Relaxed point defects in ZrLi2O3 (C2/c)

Each is one defect in a periodic cell, named by the atoms that it adds and removes. Nearby atoms may have rearranged, and its site needn't be the most stable one. Unless it was free, the lattice is the bulk crystal's, which may come from another functional.

O in place of one Zr atom (Li32O49Zr15, charge -1, atomic moments summing to 0.9 μB), loosely relaxed in r2SCAN:
96
Lattice="10.7393 0 0.0534 -4.0954 0 9.9844 3.322 -9.0336 5.0189" pbc="T T T"
Li 2.35 -0.651 1.088
Li 7.345 -0.655 1.473
O 0.094 -0.714 2.228
O 5.803 -3.814 2.493
O 11.194 -3.759 2.463
O 3.008 -2.24 2.508
O 8.338 -2.234 2.562
O 5.552 -0.664 2.582
Li 9.271 -3.775 3.738
Li 9.195 -6.597 3.8
Zr 11.919 -5.362 3.819
Zr 6.498 -5.334 3.803
Li 3.819 -3.86 3.809
Li 6.491 -2.231 3.823
Zr 3.834 -0.814 3.77
Zr 9.07 -0.733 3.792
Li 1.237 -2.326 3.852
Li 3.72 -6.832 4.002
O 4.811 -8.343 4.881
O 10.148 -5.125 4.942
O -0.618 -2.202 4.92
O 2.071 -0.639 4.898
O 12.671 -6.754 4.969
O 7.478 -6.726 4.974
O 4.798 -5.224 4.995
O 1.874 -3.799 5.044
O 4.626 -2.267 5.032
O 7.474 -0.72 5.031
O 9.935 -8.356 5.139
O 7.2 -3.797 5.109
Li 0.219 -0.666 6.101
Zr 0.135 -3.677 6.209
O 2.762 -8.939 6.294
Zr 8.175 -8.136 6.289
Li 5.128 -7.032 6.274
Li 11.204 -7.017 6.301
Li 2.802 -5.537 6.271
Li 8.21 -5.153 6.262
Zr 5.5 -3.681 6.319
Li 2.818 -2.433 6.262
Li 8.185 -2.288 6.295
Li 5.395 -0.669 6.449
O 6.43 -8.354 7.447
O 0.831 -5.215 7.528
O 3.754 -3.798 7.48
O 9.171 -3.801 7.465
O 0.998 -2.259 7.492
O -1.847 -0.722 7.489
O 3.682 -6.754 7.62
O 8.895 -6.73 7.599
O 6.21 -5.122 7.648
O 6.237 -2.203 7.607
O 3.563 -0.638 7.633
O 11.562 -8.335 7.691
Li 1.895 -6.822 8.532
Li 4.55 -8.236 8.609
Li 1.797 -3.848 8.732
Li 4.396 -2.325 8.672
Li -0.86 -2.233 8.708
Li 7.159 -6.591 8.769
Zr 4.44 -5.358 8.763
Zr 9.863 -5.335 8.775
Zr 1.792 -0.81 8.761
Zr 7.307 -0.729 8.798
Li 9.781 -8.332 8.852
Li 7.087 -3.77 8.851
O 0.073 -0.667 9.945
O 2.473 -8.331 10.046
O 2.729 -5.172 9.983
O 8.121 -5.167 9.972
O -0.171 -3.816 10.032
O -2.714 -2.241 9.966
O 2.613 -2.24 10.021
O 7.867 -8.364 10.125
O 10.588 -6.765 10.103
O 5.339 -6.727 10.057
O 5.176 -3.759 10.119
O 5.532 -0.711 10.303
Li 0.796 -5.166 11.233
Zr -1.906 -3.691 11.239
Zr 6.137 -8.173 11.281
Zr 0.769 -8.141 11.253
Li 3.437 -6.818 11.269
Li 8.839 -6.818 11.304
Li 6.131 -5.187 11.286
Zr 3.446 -3.685 11.274
Li 6.147 -2.496 11.275
Li 0.769 -2.315 11.254
O 4.409 -8.362 12.439
O 1.69 -6.763 12.449
O 9.805 -8.334 12.517
O 6.924 -6.726 12.508
O -1.21 -5.177 12.534
O 4.153 -5.161 12.594
Li 2.451 -8.333 13.742
Li 7.706 -8.242 13.981

O in place of one Zr atom (Li32O49Zr15, charge -3, atomic moments summing to 0.9 μB), loosely relaxed in r2SCAN:
96
Lattice="10.7393 0 0.0534 -4.0954 0 9.9844 3.322 -9.0336 5.0189" pbc="T T T"
Li 2.286 -0.589 1.12
Li 7.873 -0.561 1.122
O -0.277 -0.435 1.805
O 11.186 -3.739 2.45
O 5.768 -3.842 2.502
O 3.067 -2.263 2.489
O 8.356 -2.245 2.555
O 5.53 -0.667 2.608
O 0.587 -0.751 2.829
Li 3.93 -3.841 3.687
Zr 9.179 -0.678 3.678
Li 9.2 -6.623 3.804
Zr 6.496 -5.394 3.796
Zr 11.899 -5.334 3.828
Li 6.551 -2.147 3.784
Zr 3.819 -0.81 3.772
Li 9.099 -3.751 3.855
Li 1.155 -2.325 3.869
Li 3.719 -6.792 3.995
O 4.781 -8.304 4.88
O 7.491 -6.741 4.991
O 12.676 -6.713 4.966
O 4.792 -5.225 4.973
O 10.12 -5.131 4.959
O 4.641 -2.261 5.011
O -0.711 -2.219 4.997
O 2.09 -0.656 4.952
O 7.52 -0.711 4.952
O 9.944 -8.357 5.101
O 1.816 -3.78 5.067
O 7.228 -3.833 5.064
Li 0.195 -0.665 6.115
Zr 0.075 -3.665 6.229
Zr 8.227 -8.174 6.303
Li 5.085 -7.039 6.273
Li 11.256 -6.978 6.322
Li 2.815 -5.501 6.267
Li 8.205 -5.19 6.265
Zr 5.533 -3.662 6.29
Li 2.81 -2.4 6.266
Li 8.157 -2.205 6.309
Li 5.384 -0.673 6.416
O 6.455 -8.326 7.459
O 3.791 -3.771 7.457
O 9.121 -3.822 7.508
O 0.941 -2.251 7.501
O 6.356 -2.215 7.472
O -1.9 -0.711 7.523
O 3.487 -0.678 7.548
O 3.688 -6.716 7.628
O 8.904 -6.727 7.591
O 0.821 -5.208 7.552
O 6.224 -5.114 7.63
O 11.563 -8.285 7.686
Li 1.918 -6.802 8.566
Li 7.307 -3.747 8.648
Li 4.624 -8.136 8.668
Li 7.156 -6.596 8.749
Li 4.461 -2.223 8.697
Li -0.991 -2.138 8.679
Zr 1.775 -0.817 8.75
Li 9.9 -8.375 8.781
Zr 9.88 -5.378 8.817
Zr 4.448 -5.303 8.758
Li 1.705 -3.832 8.809
Zr 7.047 -0.661 8.96
O 5.238 -0.877 9.789
O 5.336 -6.732 10.025
O 2.718 -5.175 9.976
O 8.117 -5.157 9.962
O -0.176 -3.83 10.041
O 2.521 -2.293 10
O -2.757 -2.217 9.972
O 0.06 -0.663 9.954
O 7.851 -8.355 10.128
O 2.481 -8.32 10.052
O 10.587 -6.776 10.134
O 5.128 -3.808 10.156
Li 6.043 -2.426 11.113
Li 3.378 -6.829 11.239
Zr -1.941 -3.663 11.222
Li 0.743 -2.3 11.243
Zr 0.757 -8.263 11.285
Zr 6.127 -8.162 11.287
Li 8.867 -6.839 11.316
Li 0.744 -5.235 11.267
Li 6.078 -5.157 11.317
Zr 3.4 -3.671 11.282
O 4.395 -8.349 12.442
O 1.659 -6.776 12.435
O 9.741 -8.312 12.495
O 6.9 -6.705 12.517
O -1.233 -5.16 12.528
O 4.13 -5.174 12.586
Li 2.331 -8.393 13.79
Li 7.782 -8.293 13.967

O in place of one Zr atom (Li32O49Zr15, charge +1, atomic moments summing to 0.8 μB), loosely relaxed in r2SCAN:
96
Lattice="10.7393 0 0.0534 -4.0954 0 9.9844 3.322 -9.0336 5.0189" pbc="T T T"
Li 2.323 -0.661 1.121
Li 7.357 -0.77 1.361
O 0.031 -0.607 2.27
O 5.809 -3.815 2.488
O 11.181 -3.747 2.483
O 2.98 -2.222 2.501
O 8.346 -2.241 2.559
O 5.57 -0.648 2.608
Li 9.332 -3.881 3.705
Li 9.226 -6.62 3.825
Zr 11.953 -5.35 3.795
Zr 6.526 -5.316 3.809
Li 3.845 -3.835 3.77
Li 6.457 -2.204 3.78
Zr 3.802 -0.815 3.757
Li 3.742 -6.74 3.918
Li 1.294 -2.361 3.868
Zr 9.149 -0.934 3.912
O 12.721 -6.74 4.931
O 2.051 -0.65 4.902
O 4.708 -8.259 4.976
O 7.428 -6.752 4.992
O 4.79 -5.202 4.98
O 10.208 -5.188 4.962
O -0.61 -2.257 4.958
O 4.628 -2.244 5.028
O 7.477 -0.668 4.95
O 9.937 -8.353 5.137
O 1.887 -3.804 5.052
O 7.2 -3.802 5.131
Li 11.12 -6.865 6.146
Li 0.323 -0.692 6.088
Li 2.898 -5.563 6.211
Zr 8.194 -8.16 6.294
Zr 0.186 -3.769 6.265
Zr 5.458 -3.684 6.284
Li 2.811 -2.418 6.265
Li 5.295 -6.905 6.359
Li 8.09 -5.163 6.381
Li 8.17 -2.44 6.369
Li 5.325 -0.672 6.435
O 13.282 -8.781 6.469
O 12.081 -8.468 7.223
O 6.437 -8.349 7.444
O 3.76 -3.793 7.482
O 9.179 -3.808 7.468
O 0.998 -2.272 7.494
O 8.933 -6.764 7.619
O 3.721 -6.732 7.604
O 0.829 -5.268 7.564
O 6.226 -5.14 7.606
O 6.246 -2.198 7.608
O -1.889 -0.678 7.582
O 3.553 -0.648 7.63
Li 4.511 -8.23 8.595
Li 1.994 -6.687 8.623
Li 4.333 -2.346 8.678
Li -0.861 -2.205 8.712
Zr 7.181 -0.813 8.738
Li 7.147 -6.63 8.783
Zr 4.477 -5.346 8.757
Zr 9.831 -5.324 8.802
Li 1.799 -3.862 8.763
Zr 1.805 -0.829 8.763
Li 7.012 -3.806 8.9
Li 9.532 -8.313 9.053
O 0.06 -0.652 9.922
O 2.446 -8.364 10.014
O 2.755 -5.196 9.968
O 8.094 -5.159 9.975
O -0.2 -3.805 10.047
O -2.772 -2.207 9.985
O 2.611 -2.248 10.03
O 7.854 -8.36 10.122
O 10.58 -6.792 10.079
O 5.345 -6.731 10.059
O 5.182 -3.744 10.108
O 5.456 -0.587 10.299
Zr -1.943 -3.664 11.231
Li 0.766 -2.338 11.239
Zr 6.129 -8.166 11.288
Zr 0.76 -8.121 11.257
Li 3.468 -6.791 11.263
Li 8.81 -6.815 11.33
Li 6.163 -5.191 11.266
Li 0.668 -5.137 11.342
Zr 3.45 -3.714 11.27
Li 6.124 -2.44 11.284
O 4.39 -8.369 12.445
O 9.786 -8.344 12.5
O 1.666 -6.776 12.491
O 6.947 -6.734 12.506
O -1.181 -5.162 12.506
O 4.159 -5.186 12.595
Li 2.681 -8.314 13.572
Li 7.708 -8.225 13.963

Li in place of one O atom (Li33O47Zr16, charge +1), loosely relaxed in r2SCAN:
96
Lattice="10.7393 0 0.0534 -4.0954 0 9.9844 3.322 -9.0336 5.0189" pbc="T T T"
Li 10.242 -2.312 1.341
Li 2.188 -0.68 1.262
Li 7.5 -0.652 1.358
O 5.823 -3.82 2.444
O 11.18 -3.838 2.502
O 3.023 -2.261 2.507
O 8.367 -2.249 2.517
O 0.205 -0.702 2.558
O 5.585 -0.687 2.561
Li 1.122 -2.19 3.711
Li 6.573 -2.189 3.742
Zr 3.882 -0.819 3.741
Li 3.843 -6.723 3.759
Li 9.198 -6.677 3.773
Zr 11.89 -5.369 3.8
Zr 6.507 -5.324 3.775
Li 9.222 -3.857 3.798
Li 3.826 -3.839 3.786
Zr 9.224 -0.839 3.807
O 2.125 -0.696 4.907
O 2.011 -6.785 4.996
O 7.359 -6.773 5.008
O 4.791 -5.192 4.962
O 10.185 -5.225 5.005
O 1.874 -3.846 5.04
O -0.68 -2.27 5.019
O 4.62 -2.279 5.036
O 7.493 -0.703 4.971
O 9.904 -8.357 5.128
O 4.567 -8.335 5.08
O 7.269 -3.846 5.065
Li 2.729 -2.275 5.8
Li 3.021 -5.248 6.06
Zr 2.819 -8.217 6.271
Zr 8.151 -8.178 6.289
Li 5.478 -6.803 6.264
Li 10.877 -6.849 6.325
Li 8.219 -5.182 6.252
Zr 0.168 -3.732 6.284
Zr 5.576 -3.649 6.285
Li 8.28 -2.328 6.284
Li 0.095 -0.687 6.252
Li 5.478 -0.692 6.321
O 6.46 -8.348 7.478
O 11.84 -8.347 7.506
O 3.669 -6.766 7.487
O 8.976 -6.779 7.545
O 9.158 -3.816 7.483
O 1.079 -2.316 7.508
O -1.825 -0.688 7.538
O 0.77 -5.231 7.628
O 6.2 -5.184 7.581
O 6.297 -2.243 7.583
O 3.489 -0.767 7.581
Li 2.94 -2.812 7.926
Li 1.771 -6.683 8.716
Li 4.518 -8.383 8.756
Li 9.855 -8.363 8.812
Li 7.116 -6.718 8.802
Zr 4.479 -5.385 8.774
Zr 9.755 -5.362 8.807
Li -0.933 -2.217 8.769
Zr 7.222 -0.792 8.786
Zr 1.739 -0.749 8.787
Li 7.059 -3.828 8.859
Li 4.744 -2.121 9.011
Li 1.435 -4.006 9.116
O 2.762 -5.208 9.91
O 2.643 -2.326 9.882
O 0.038 -0.688 9.948
O 5.377 -6.81 10.009
O 8.065 -5.195 10.004
O -2.736 -2.253 9.989
O 5.475 -0.68 9.976
O 7.883 -8.378 10.111
O 2.494 -8.349 10.071
O 10.618 -6.785 10.068
O -0.212 -3.854 10.081
O 5.197 -3.833 10.078
Zr 0.763 -8.2 11.231
Li 6.169 -5.215 11.246
Zr 6.154 -8.241 11.278
Li 3.444 -6.861 11.283
Li 8.825 -6.883 11.307
Zr -1.942 -3.684 11.255
Zr 3.462 -3.707 11.254
Li 0.725 -2.344 11.299
Li 0.582 -5.229 11.413
O 4.404 -8.353 12.448
O 9.788 -8.358 12.493
O 1.574 -6.772 12.511
O 6.977 -6.817 12.546
O -1.209 -5.211 12.547
O 4.144 -5.217 12.554
Li 7.827 -8.377 13.784
Li 2.379 -8.319 13.782

Li in place of one O atom (Li33O47Zr16, charge +3), loosely relaxed in r2SCAN:
96
Lattice="10.7393 0 0.0534 -4.0954 0 9.9844 3.322 -9.0336 5.0189" pbc="T T T"
Li 2.439 -0.683 1.028
Li 7.444 -0.706 1.305
O 5.784 -3.817 2.474
O 11.17 -3.779 2.545
O 3.055 -2.238 2.452
O 8.401 -2.239 2.509
O 5.667 -0.688 2.507
O 0.167 -0.235 2.814
Li 9.224 -6.682 3.746
Li 3.886 -3.833 3.704
Zr 3.976 -0.87 3.699
Zr 6.537 -5.347 3.772
Zr 11.89 -5.332 3.821
Li 9.228 -3.78 3.762
Li 1.214 -2.187 3.787
Zr 9.059 -0.77 3.835
Li 3.845 -6.684 3.88
Li 6.519 -2.24 3.852
O 2.207 -0.696 4.808
O 9.977 -8.349 4.991
O 7.399 -6.787 4.966
O 4.805 -5.244 4.972
O 10.149 -5.177 4.974
O 1.82 -3.773 5.032
O 4.681 -2.293 5.01
O -0.745 -2.166 5.021
O 7.381 -0.669 5.011
O 2.044 -6.664 5.137
O 7.204 -3.829 5.097
O 4.459 -8.348 5.174
Li 5.724 -6.887 6.061
Li 2.778 -5.032 6.111
Li 2.765 -2.241 6.09
Zr 2.647 -8.329 6.173
Zr 8.324 -8.188 6.222
Li 8.282 -5.196 6.191
Zr 0.096 -3.657 6.226
Zr 5.488 -3.745 6.274
Li 8.137 -2.354 6.276
Li 5.44 -0.711 6.297
Li 10.917 -6.733 6.391
Li -0.257 -0.782 6.576
O 6.591 -8.361 7.338
O 11.743 -8.293 7.511
O 9.043 -6.74 7.504
O 3.749 -4.021 7.463
O 9.103 -3.795 7.473
O 0.913 -2.245 7.482
O 3.522 -0.686 7.455
O 6.174 -5.294 7.568
O 0.82 -5.171 7.557
O 6.273 -2.307 7.593
O -1.906 -0.66 7.578
Li 5.087 -8.383 8.237
Li 7.267 -6.715 8.619
Li 1.92 -3.872 8.621
Li 7.309 -3.827 8.668
Li 4.451 -2.129 8.747
Zr 1.798 -0.825 8.674
Li 9.802 -8.28 8.799
Zr 9.832 -5.278 8.79
Li -0.849 -2.227 8.786
Zr 7.171 -0.862 8.787
Zr 4.609 -5.231 8.929
Li 1.603 -6.644 9.013
O 5.074 -7.054 9.746
Li 3.949 -8.694 9.761
O 2.79 -5.214 9.924
O 8.095 -5.175 9.948
O 2.665 -2.266 9.921
O 0.097 -0.672 9.879
O 7.879 -8.314 10.026
O -2.769 -2.234 10.017
O 5.371 -0.735 10.006
O 10.601 -6.72 10.086
O -0.231 -3.798 10.068
O 2.286 -8.285 10.178
O 5.214 -3.865 10.175
Zr 6.171 -8.197 11.202
Li 8.721 -6.733 11.211
Zr -1.957 -3.68 11.243
Li 0.686 -2.325 11.152
Zr 0.587 -8.144 11.314
Li 3.305 -6.82 11.29
Zr 3.336 -3.651 11.281
Li 6.077 -2.462 11.262
Li 0.585 -5.173 11.369
Li 6.015 -5.096 11.563
O 4.384 -8.392 12.325
O 1.534 -6.761 12.542
O 6.911 -6.72 12.471
O 4.139 -5.183 12.541
O 9.664 -8.374 12.584
O -1.241 -5.193 12.554
Li 7.775 -8.38 13.653
Li 2.514 -8.318 13.676

Li in place of one O atom (Li33O47Zr16, charge -1, atomic moments summing to 1.4 μB), loosely relaxed in r2SCAN:
96
Lattice="10.7393 0 0.0534 -4.0954 0 9.9844 3.322 -9.0336 5.0189" pbc="T T T"
Li 2.254 -0.67 1.21
Li 4.924 -2.311 1.345
Li 7.492 -0.729 1.337
O 5.82 -3.833 2.501
O 11.224 -3.807 2.533
O 8.387 -2.273 2.547
O 3.032 -2.242 2.518
O 0.193 -0.712 2.573
O 5.601 -0.692 2.582
Li 3.961 -3.8 3.725
Li 1.137 -2.116 3.725
Li 9.21 -6.681 3.786
Zr 6.546 -5.306 3.846
Zr 11.925 -5.322 3.836
Li 9.116 -3.845 3.824
Li 6.511 -2.237 3.838
Zr 3.875 -0.795 3.763
Zr 9.178 -0.821 3.782
O 4.781 -5.278 4.914
O 2.118 -0.664 4.943
O 7.395 -6.798 5.024
O 10.16 -5.22 4.986
O -0.689 -2.237 4.985
O 4.64 -2.249 5.01
O 7.487 -0.691 4.986
O 4.56 -8.358 5.093
O 9.96 -8.386 5.09
O 12.726 -6.814 5.051
O 7.296 -3.831 5.07
O 1.848 -3.904 5.216
Li 3.201 -5.503 5.901
Li 2.9 -2.07 6.079
Zr -0.032 -3.702 6.23
Li 0.186 -0.675 6.202
Zr 2.845 -8.248 6.277
Zr 8.223 -8.223 6.257
Li 5.551 -6.898 6.299
Li 10.896 -6.903 6.305
Li 8.032 -2.327 6.263
Li 5.464 -0.687 6.332
Li 8.003 -5.211 6.414
Zr 5.404 -3.736 6.383
Li 2.276 -3.913 7.16
O 6.497 -8.349 7.433
O 11.828 -8.355 7.492
O 3.67 -6.803 7.481
O 9.083 -6.811 7.535
O 9.077 -3.841 7.532
O 1.007 -2.323 7.477
O 6.351 -2.236 7.549
O -1.81 -0.683 7.544
O 6.362 -5.279 7.562
O 3.554 -0.652 7.563
O 0.817 -5.112 7.66
Zr 4.499 -5.214 8.633
Li 1.867 -6.633 8.745
Li 7.218 -3.837 8.741
Zr 1.856 -0.891 8.727
Li 9.83 -8.361 8.837
Li 4.425 -8.286 8.824
Li 7.069 -6.691 8.78
Zr 9.818 -5.388 8.825
Li 4.623 -2.168 8.816
Li -0.905 -2.143 8.774
Zr 7.188 -0.824 8.772
Li 1.498 -3.87 9.239
O 0.097 -0.69 9.91
O 5.34 -6.759 10.019
O 2.755 -5.197 9.961
O 8.116 -5.192 10.018
O -2.683 -2.239 9.983
O 5.457 -0.71 9.965
O 2.52 -8.34 10.051
O 7.882 -8.335 10.107
O 10.651 -6.789 10.085
O -0.183 -3.855 10.11
O 5.206 -3.785 10.108
O 2.543 -2.27 10.113
Li 3.463 -6.767 11.214
Li 6.171 -5.181 11.227
Zr 0.82 -8.203 11.261
Zr 6.126 -8.128 11.274
Li 8.844 -6.875 11.328
Zr -1.917 -3.67 11.263
Zr 3.486 -3.748 11.254
Li 6.109 -2.333 11.291
Li 0.668 -5.227 11.417
O 4.42 -8.378 12.468
O 9.825 -8.331 12.497
O 1.624 -6.773 12.499
O 6.985 -6.748 12.558
O -1.182 -5.186 12.578
O 4.171 -5.224 12.578
Li 2.565 -8.337 13.675
Li -0.174 -6.755 13.703
Li 7.752 -8.343 13.855

Li in place of one O atom (Li33O47Zr16, charge -3), loosely relaxed in r2SCAN:
96
Lattice="10.7393 0 0.0534 -4.0954 0 9.9844 3.322 -9.0336 5.0189" pbc="T T T"
Li 2.17 -0.675 1.276
Li 4.928 -2.318 1.355
Li 7.474 -0.75 1.358
O 5.793 -3.807 2.534
O 11.222 -3.802 2.522
O 8.401 -2.268 2.545
O 3.027 -2.24 2.518
O 0.212 -0.722 2.563
O 5.62 -0.687 2.581
Li 3.958 -3.807 3.714
Li 1.145 -2.123 3.744
Li 9.185 -6.656 3.774
Zr 11.921 -5.314 3.839
Zr 3.891 -0.778 3.766
Zr 9.199 -0.833 3.791
Zr 6.515 -5.252 3.913
Li 9.076 -3.852 3.862
Li 6.532 -2.23 3.875
O 4.696 -5.369 4.898
O 2.115 -0.661 4.944
O 7.395 -6.796 5.027
O 10.165 -5.238 4.996
O -0.671 -2.221 4.991
O 4.63 -2.249 5.005
O 7.493 -0.69 4.982
O 4.55 -8.358 5.112
O 9.968 -8.39 5.091
O 12.671 -6.829 5.066
O 7.439 -3.794 5.059
O 1.843 -3.877 5.187
Li 3.2 -5.534 5.93
Li 2.921 -2.062 6.068
Zr 8.202 -8.233 6.245
Zr -0.038 -3.712 6.236
Li 0.164 -0.687 6.235
Zr 2.828 -8.26 6.275
Li 5.523 -6.897 6.289
Li 10.879 -6.936 6.254
Zr 5.418 -3.785 6.325
Li 8.015 -2.347 6.275
Li 8.01 -5.209 6.405
Li 5.449 -0.701 6.356
Li 2.278 -3.89 7.137
O 6.48 -8.344 7.43
O 11.802 -8.355 7.511
O 3.634 -6.82 7.5
O 9.11 -6.811 7.513
O 6.37 -5.298 7.538
O 0.994 -2.306 7.464
O 6.373 -2.227 7.547
O -1.783 -0.669 7.549
O 9.061 -3.816 7.555
O 3.578 -0.633 7.558
O 0.847 -5.084 7.676
Zr 4.477 -5.192 8.596
Li 1.874 -6.629 8.75
Li 7.23 -3.839 8.686
Zr 1.892 -0.915 8.731
Li 9.923 -8.357 8.761
Li 4.41 -8.266 8.834
Li 7.036 -6.672 8.787
Zr 9.822 -5.386 8.809
Li 4.699 -2.233 8.752
Li -0.897 -2.124 8.781
Zr 7.187 -0.825 8.766
Li 1.518 -3.877 9.245
O 0.113 -0.695 9.902
O 2.537 -8.333 10.049
O 5.36 -6.75 10.008
O 2.722 -5.2 9.999
O 8.116 -5.196 10.014
O -2.68 -2.233 9.989
O 5.442 -0.717 9.962
O 7.879 -8.329 10.108
O 10.659 -6.789 10.078
O -0.176 -3.846 10.105
O 5.195 -3.776 10.109
O 2.515 -2.264 10.164
Li 3.44 -6.742 11.235
Li 6.142 -5.177 11.225
Zr 0.825 -8.196 11.268
Zr 6.109 -8.124 11.272
Li 8.841 -6.879 11.314
Zr 3.481 -3.773 11.278
Zr -1.915 -3.676 11.254
Li 6.089 -2.347 11.285
Li 0.695 -5.231 11.415
O 4.413 -8.377 12.48
O 9.819 -8.32 12.505
O 1.627 -6.766 12.491
O 6.979 -6.738 12.551
O -1.185 -5.198 12.561
O 4.191 -5.225 12.58
Li 2.613 -8.315 13.636
Li -0.146 -6.757 13.701
Li 7.749 -8.341 13.856

Li in place of one O atom (Li33O47Zr16, charge +2, atomic moments summing to 0.4 μB), loosely relaxed in r2SCAN:
96
Lattice="10.7393 0 0.0534 -4.0954 0 9.9844 3.322 -9.0336 5.0189" pbc="T T T"
Li 4.798 -2.35 1.332
Li 10.254 -2.293 1.347
Li 2.192 -0.681 1.258
Li 7.511 -0.637 1.359
O 5.83 -3.822 2.436
O 11.169 -3.834 2.517
O 3.02 -2.264 2.516
O 8.376 -2.244 2.507
O 0.218 -0.691 2.558
O 5.587 -0.689 2.562
Zr 6.505 -5.354 3.732
Li 1.121 -2.175 3.698
Li 6.604 -2.166 3.706
Zr 3.892 -0.83 3.745
Li 9.205 -6.684 3.769
Zr 11.886 -5.373 3.803
Li 3.804 -3.841 3.806
Li 9.263 -3.839 3.761
Zr 9.233 -0.827 3.805
O 2.126 -0.692 4.906
O 2.016 -6.788 4.988
O 7.363 -6.76 5.01
O 4.815 -5.17 4.981
O 10.179 -5.216 5.01
O -0.659 -2.258 5.015
O 7.496 -0.709 4.965
O 9.892 -8.36 5.13
O 4.572 -8.336 5.07
O 1.908 -3.877 5.076
O 7.267 -3.814 5.066
O 4.595 -2.287 5.075
Li 2.686 -2.247 5.797
Li 2.993 -5.328 6.014
Li 8.339 -5.192 6.162
Zr 5.656 -3.66 6.229
Li 0.089 -0.676 6.246
Zr 2.828 -8.218 6.272
Zr 8.142 -8.17 6.304
Li 10.882 -6.858 6.332
Li 5.476 -6.793 6.251
Zr 0.18 -3.725 6.287
Li 8.339 -2.298 6.284
Li 5.446 -0.708 6.354
O 3.661 -6.708 7.449
O 6.456 -8.342 7.496
O 11.848 -8.338 7.508
O 8.973 -6.769 7.545
O 9.163 -3.809 7.47
O 1.115 -2.327 7.501
O -1.836 -0.7 7.532
O 0.777 -5.217 7.637
O 6.142 -5.158 7.586
O 6.241 -2.252 7.606
O 3.493 -0.785 7.575
Li 2.946 -2.791 7.934
Li 4.552 -8.43 8.742
Li 1.753 -6.67 8.718
Li 9.858 -8.359 8.81
Li 7.175 -6.76 8.822
Zr 4.518 -5.463 8.833
Zr 9.749 -5.351 8.806
Li -0.962 -2.224 8.78
Zr 7.211 -0.801 8.783
Zr 1.718 -0.748 8.797
Li 7.024 -3.818 8.88
Li 4.733 -2.077 9.049
Li 1.415 -3.986 9.127
O 2.767 -5.192 9.887
O 2.664 -2.33 9.853
O 5.336 -6.828 10.026
O 8.052 -5.196 10.006
O 5.187 -3.834 10.043
O -2.749 -2.255 9.995
O 0.029 -0.689 9.955
O 5.473 -0.668 9.988
O 7.875 -8.373 10.116
O 2.485 -8.342 10.077
O 10.613 -6.781 10.067
O -0.224 -3.846 10.084
Zr 0.741 -8.21 11.22
Zr 3.459 -3.695 11.244
Zr 6.169 -8.276 11.304
Li 3.434 -6.907 11.289
Li 8.819 -6.878 11.303
Li 6.184 -5.215 11.272
Zr -1.95 -3.683 11.26
Li 0.57 -5.23 11.401
O 4.406 -8.361 12.449
O 9.777 -8.359 12.495
O 1.565 -6.777 12.509
O 6.964 -6.817 12.546
O -1.216 -5.21 12.552
O 4.143 -5.21 12.553
Li -0.276 -6.75 13.715
Li 7.836 -8.365 13.798
Li 2.34 -8.335 13.803

Li in place of one O atom (Li33O47Zr16, charge -2, atomic moments summing to 0.8 μB), loosely relaxed in r2SCAN:
96
Lattice="10.7393 0 0.0534 -4.0954 0 9.9844 3.322 -9.0336 5.0189" pbc="T T T"
Li 2.196 -0.671 1.258
Li 4.93 -2.314 1.356
Li 7.482 -0.745 1.353
O 5.801 -3.823 2.527
O 11.232 -3.805 2.524
O 3.03 -2.243 2.521
O 8.389 -2.271 2.556
O 0.2 -0.72 2.567
O 5.604 -0.685 2.584
Li 3.951 -3.805 3.718
Li 1.146 -2.12 3.743
Li 9.182 -6.659 3.772
Zr 11.918 -5.318 3.84
Zr 3.885 -0.786 3.771
Zr 9.191 -0.826 3.789
Zr 6.512 -5.268 3.888
Li 9.064 -3.854 3.859
Li 6.526 -2.227 3.861
O 4.72 -5.363 4.898
O 2.124 -0.664 4.942
O 7.399 -6.795 5.022
O 10.152 -5.222 4.987
O 4.641 -2.252 5.008
O -0.654 -2.22 4.987
O 7.491 -0.694 4.98
O 4.555 -8.358 5.111
O 9.966 -8.392 5.095
O 12.671 -6.828 5.062
O 7.383 -3.803 5.069
O 1.841 -3.895 5.206
Li 3.198 -5.531 5.917
Li 2.929 -2.062 6.089
Zr 8.212 -8.228 6.24
Zr -0.034 -3.703 6.228
Li 0.172 -0.681 6.231
Zr 2.837 -8.255 6.27
Li 5.527 -6.904 6.285
Li 10.885 -6.917 6.271
Li 7.993 -2.337 6.275
Li 8.024 -5.209 6.401
Zr 5.405 -3.779 6.353
Li 5.454 -0.694 6.352
Li 2.284 -3.905 7.144
O 6.497 -8.352 7.431
O 11.813 -8.36 7.506
O 3.647 -6.816 7.483
O 9.097 -6.81 7.52
O 6.371 -5.288 7.54
O 9.079 -3.837 7.54
O 0.996 -2.313 7.476
O -1.791 -0.673 7.544
O 6.373 -2.23 7.554
O 3.567 -0.627 7.559
O 0.823 -5.099 7.663
Zr 4.482 -5.181 8.589
Li 1.882 -6.632 8.744
Li 7.233 -3.833 8.7
Zr 1.891 -0.915 8.733
Li 9.904 -8.36 8.774
Li 4.401 -8.265 8.836
Li 7.048 -6.682 8.781
Zr 9.821 -5.389 8.822
Li 4.701 -2.228 8.767
Li -0.89 -2.12 8.778
Zr 7.186 -0.824 8.772
Li 1.51 -3.872 9.24
O 0.112 -0.689 9.899
O 5.337 -6.744 10.016
O 2.741 -5.194 9.972
O 8.117 -5.192 10.009
O -2.672 -2.234 9.987
O 5.445 -0.715 9.962
O 2.536 -8.336 10.051
O 7.873 -8.328 10.112
O 10.658 -6.792 10.074
O -0.176 -3.86 10.113
O 5.203 -3.772 10.127
O 2.512 -2.267 10.161
Li 3.443 -6.739 11.226
Li 6.154 -5.176 11.224
Zr 0.83 -8.203 11.263
Zr 6.107 -8.118 11.27
Li 8.838 -6.881 11.325
Zr 3.487 -3.762 11.269
Zr -1.912 -3.671 11.254
Li 6.094 -2.337 11.293
Li 0.686 -5.231 11.416
O 4.421 -8.383 12.478
O 9.828 -8.323 12.498
O 1.627 -6.769 12.485
O 6.977 -6.735 12.552
O -1.193 -5.192 12.573
O 4.169 -5.224 12.58
Li 2.61 -8.323 13.641
Li -0.15 -6.759 13.696
Li 7.744 -8.344 13.864
